Relaxed point defects in ZrNb2Cl6 (P-1)

Each is one defect in a periodic cell, named by the atoms that it adds and removes. Nearby atoms may have rearranged, and its site needn't be the most stable one. Unless it was free, the lattice is the bulk crystal's, which may come from another functional.

One interstitial H atom (Cl48HNb16Zr8, charge -1, atomic moments summing to 1.8 μB), loosely relaxed in r2SCAN+rVV10:
73
Lattice="0.0197 10.6588 -6.6904 -10.2395 -3.1765 6.7374 0.9028 1.1736 13.4992" pbc="T T T"
Nb -0.596 10.517 -4.743
Cl -0.784 7.99 -4.525
Cl -3.864 7.864 -3.076
Cl -1.594 5.35 -2.457
Cl -1.464 10.303 -2.127
Nb -1.653 7.777 -1.919
Cl -6.992 7.621 -1.518
Cl -4.695 5.111 -0.933
Zr -4.307 7.576 -0.635
Cl -2.301 2.669 -0.472
Nb -2.372 5.417 -0.088
H -2.307 7.511 0.068
Nb 0.055 2.039 0.237
Nb -2.24 9.604 0.223
Cl 0.032 4.863 0.563
Zr -8.131 7.422 0.773
Zr -0.307 7.449 0.768
Cl 0.084 9.913 1.062
Cl -3.177 -0.083 1.608
Cl -5.518 7.388 1.646
Nb -2.964 7.243 2.053
Cl -3.166 4.718 2.254
Cl -0.718 2.246 2.585
Cl -3.014 9.67 2.593
Cl -6.358 -0.309 3.148
Cl -8.665 7.19 3.189
Cl -0.752 7.153 3.208
Cl -6.192 4.657 3.682
Cl -3.92 2.119 4.239
Cl -3.83 7.034 4.66
Nb -4.02 4.507 4.876
Cl -1.46 4.447 5.214
Cl -9.336 4.457 5.224
Cl -7.003 1.957 5.797
Cl -1.406 9.476 5.831
Zr -6.724 4.422 6.099
Cl -4.665 -0.499 6.261
Cl -6.956 6.994 6.292
Nb -4.692 2.323 6.585
Nb -4.618 6.339 7.01
Cl -2.333 1.694 7.293
Cl -4.648 9.194 7.332
Zr -2.604 4.255 7.499
Cl -7.873 -0.771 7.765
Cl -2.306 6.719 7.803
Cl -7.861 4.225 8.39
Cl 0.062 4.237 8.386
Nb -5.299 4.159 8.713
Cl -5.474 1.635 8.942
Cl -5.392 6.548 9.36
Cl -3.127 4.017 9.918
Cl -8.515 1.494 10.412
Cl -0.604 1.518 10.404
Cl -6.231 -1.025 10.963
Cl -8.559 6.472 11.011
Cl -6.177 3.883 11.395
Nb -6.351 1.359 11.614
Cl -3.793 1.301 11.935
Cl -9.319 -1.199 12.522
Zr -9.044 1.265 12.83
Zr -1.128 1.282 12.823
Cl -9.305 3.825 13.037
Nb -7.01 -0.827 13.313
Nb -9.333 6.68 13.362
Nb -6.962 3.186 13.745
Cl -6.995 6.025 14.078
Zr -4.927 1.095 14.23
Cl -4.652 3.559 14.536
Nb -7.62 1.002 15.444
Cl -7.796 -1.522 15.662
Cl -7.737 3.386 16.095
Cl -8.497 0.725 18.117
Nb -8.671 -1.798 18.347

One interstitial H atom (Cl48HNb16Zr8, atomic moments summing to 0.9 μB), loosely relaxed in r2SCAN+rVV10:
73
Lattice="0.0197 10.6588 -6.6904 -10.2395 -3.1765 6.7374 0.9028 1.1736 13.4992" pbc="T T T"
Nb -0.642 10.451 -4.717
Cl -0.82 7.922 -4.492
Cl -3.864 7.829 -3.063
Cl -1.598 5.295 -2.503
Cl -1.504 10.209 -2.085
Nb -1.702 7.679 -1.86
Cl -4.684 5.125 -0.952
Zr -4.404 7.592 -0.649
Cl -2.337 2.649 -0.493
Nb -2.376 5.497 -0.159
Nb 0.023 2.068 0.206
Nb -2.307 9.507 0.272
Cl -0.03 4.845 0.564
Zr -8.183 7.401 0.74
Zr -0.279 7.42 0.763
Cl 0.001 9.885 1.07
Cl -3.202 -0.117 1.593
Cl -5.537 7.389 1.646
Nb -2.971 7.327 1.974
Cl -3.157 4.805 2.186
Cl -0.756 2.194 2.557
Cl -3.083 9.713 2.619
Cl -8.69 7.163 3.174
Cl -0.808 7.186 3.18
Cl -6.201 4.668 3.67
Cl -3.919 2.145 4.221
Cl -3.856 7.052 4.66
Nb -4.038 4.529 4.872
Cl -9.387 4.441 5.21
Cl -1.482 4.47 5.194
Cl -7.008 1.962 5.78
Cl -1.46 9.451 5.824
Zr -6.733 4.428 6.088
Cl -4.66 -0.502 6.24
Cl -6.987 6.992 6.291
Nb -4.7 2.343 6.57
H 0.919 11.821 6.789
Nb -4.645 6.35 7.006
Cl -2.357 1.7 7.28
Cl -4.686 9.194 7.337
Zr -2.613 4.263 7.491
Cl -7.903 -0.788 7.759
Cl -2.338 6.728 7.802
Cl -7.864 4.225 8.386
Cl 0.043 4.252 8.374
Nb -5.308 4.163 8.706
Cl -5.487 1.641 8.916
Cl -5.433 6.549 9.353
Cl -3.146 4.022 9.908
Cl -8.538 1.502 10.398
Cl -0.654 1.532 10.379
Cl -6.263 -1.021 10.956
Cl -8.607 6.515 11.044
Cl -6.193 3.887 11.39
Nb -6.374 1.363 11.602
Cl -3.809 1.298 11.928
Cl -6.126 8.809 11.964
Cl -9.345 -1.197 12.508
Zr -1.15 1.248 12.793
Zr -9.068 1.268 12.818
Cl -9.323 3.836 13.022
Nb -7.036 -0.815 13.304
Nb -9.384 6.589 13.397
Nb -6.972 3.191 13.737
Cl -7.002 6.02 14.066
Zr -4.942 1.099 14.224
Cl -4.663 3.563 14.528
Nb -7.643 1.016 15.444
Cl -7.839 -1.513 15.655
Cl -7.747 3.4 16.081
Cl -5.477 0.864 16.639
Cl -8.517 0.796 18.098
Nb -8.688 -1.726 18.267

One interstitial H atom (Cl96HNb32Zr16, charge +1), relaxed in r2SCAN+rVV10:
145
Lattice="4.6782 6.3308 -13.4635 4.6389 -14.9867 -0.0827 -15.8008 -0.0221 0.0113" pbc="T T T"
Nb 1.443 -6.655 -13.327
Nb -6.464 -6.628 -13.315
Nb -8.769 0.809 -13.281
Nb -0.879 0.828 -13.287
Cl -6.493 -3.869 -12.999
Cl 1.417 -3.82 -13.002
Cl -8.798 3.683 -12.955
Cl -0.904 3.678 -12.955
Zr -4.398 -8.757 -12.829
Zr 3.457 -8.755 -12.837
Zr -6.74 -1.279 -12.793
Zr 1.153 -1.26 -12.799
Cl -4.154 -6.295 -12.525
Cl 3.754 -6.291 -12.526
Cl -6.465 1.183 -12.485
Cl 1.433 1.208 -12.489
Cl -1.804 -8.786 -11.96
Cl 6.142 -8.786 -11.953
Cl -4.096 -1.3 -11.909
Cl 3.81 -1.271 -11.911
Nb -7.13 -8.873 -11.579
Nb 0.773 -8.851 -11.622
Nb -9.441 -1.366 -11.576
Nb -1.54 -1.356 -11.585
Cl -1.724 -3.878 -11.371
Cl 6.172 -3.866 -11.381
Cl 3.87 3.627 -11.353
Cl -4.051 3.617 -11.333
Cl -7.237 -6.486 -10.976
Cl 0.661 -6.467 -10.983
Cl -9.546 1.022 -10.933
Cl -1.655 1.03 -10.938
Cl -4.952 -9.002 -10.422
Cl 2.936 -8.992 -10.421
Cl -7.277 -1.514 -10.378
Cl 0.624 -1.496 -10.381
Cl -4.77 -4.016 -9.887
Cl 3.131 -4.001 -9.893
Cl 0.82 3.48 -9.855
Cl -7.092 3.473 -9.846
Cl -2.492 -6.545 -9.331
Cl 5.408 -6.532 -9.339
Cl -4.812 0.95 -9.288
Cl 3.089 0.955 -9.288
Cl -7.984 -9.145 -8.971
Cl -0.106 -9.132 -8.946
Cl -10.32 -1.646 -8.893
Cl -2.42 -1.636 -8.899
Nb -2.604 -4.157 -8.681
Nb 5.293 -4.146 -8.685
Nb -4.926 3.333 -8.64
Nb 2.974 3.334 -8.634
Cl -7.954 -4.231 -8.358
Cl -0.052 -4.219 -8.363
Cl -10.277 3.255 -8.316
Cl -2.371 3.275 -8.323
Cl -5.579 -6.721 -7.778
Cl 2.323 -6.708 -7.784
Cl -7.898 0.772 -7.733
Cl 0.006 0.784 -7.735
Zr -5.3 -4.252 -7.465
Zr 2.598 -4.242 -7.474
Zr -7.616 3.236 -7.422
Zr 0.27 3.249 -7.439
Cl -3.243 -9.191 -7.307
Cl 4.665 -9.18 -7.323
Cl -5.559 -1.694 -7.265
Cl 2.341 -1.678 -7.263
Nb -3.267 -6.344 -6.979
Nb 4.631 -6.331 -6.986
Nb -5.587 1.147 -6.938
Nb 2.314 1.16 -6.941
Nb -8.797 -9.84 -6.595
Nb -0.897 -9.827 -6.597
Nb -3.216 -2.335 -6.557
Nb -11.115 -2.349 -6.549
Cl -8.825 -7.002 -6.273
Cl -0.924 -6.986 -6.27
Cl -11.148 0.5 -6.213
Cl -3.241 0.512 -6.228
Zr -6.753 -11.929 -6.097
Zr 1.133 -11.916 -6.113
Zr -9.081 -4.438 -6.061
Zr -1.184 -4.427 -6.07
Cl -6.489 -9.464 -5.8
Cl 1.414 -9.451 -5.802
Cl -8.807 -1.972 -5.751
Cl -0.905 -1.959 -5.757
Cl -4.113 -11.955 -5.212
Cl 3.793 -11.936 -5.22
Cl -6.432 -4.461 -5.173
Cl 1.471 -4.449 -5.177
Nb -9.458 -12.014 -4.901
Nb -1.558 -12.013 -4.895
Nb -11.776 -4.535 -4.85
Nb -3.879 -4.523 -4.854
Cl -4.063 -7.043 -4.637
Cl 3.836 -7.034 -4.642
Cl -6.377 0.452 -4.59
Cl 1.501 0.465 -4.564
Cl -9.572 -9.635 -4.248
Cl -1.672 -9.63 -4.247
Cl -11.891 -2.148 -4.196
Cl -3.991 -2.135 -4.205
Cl -7.303 -12.16 -3.681
Cl 0.608 -12.153 -3.69
Cl -9.615 -4.678 -3.642
Cl -1.713 -4.663 -3.648
Cl -7.107 -7.184 -3.155
Cl 0.793 -7.165 -3.158
Cl -9.419 0.312 -3.114
Cl -1.531 0.321 -3.114
Cl -4.828 -9.71 -2.598
Cl 3.062 -9.702 -2.603
Cl -7.145 -2.213 -2.552
Cl 0.754 -2.195 -2.559
Cl -10.353 -12.307 -2.184
Cl -2.433 -12.297 -2.202
Cl -12.656 -4.814 -2.155
Cl -4.76 -4.802 -2.164
Nb -4.943 -7.324 -1.951
Nb 2.957 -7.314 -1.959
Nb 0.647 0.192 -1.957
Nb -7.256 0.171 -1.913
Cl -10.294 -7.409 -1.624
Cl -2.388 -7.379 -1.627
Cl -12.625 0.105 -1.583
Cl -4.679 0.106 -1.575
Cl -0.019 -9.863 -1.05
Cl -7.917 -9.887 -1.046
Cl -10.237 -2.389 -1.009
Cl -2.328 -2.386 -1.011
Zr -7.636 -7.419 -0.736
Zr 0.256 -7.401 -0.742
Zr -9.94 0.075 -0.698
Zr -2.085 0.076 -0.707
Cl -5.579 -12.357 -0.58
Cl 2.314 -12.364 -0.58
Cl -7.9 -4.859 -0.534
Cl 0.01 -4.811 -0.536
Nb 2.285 -9.489 -0.254
Nb -5.605 -9.508 -0.249
Nb -0.019 -2.052 -0.221
Nb -7.927 -2.024 -0.208
H 0.001 -0.001 0
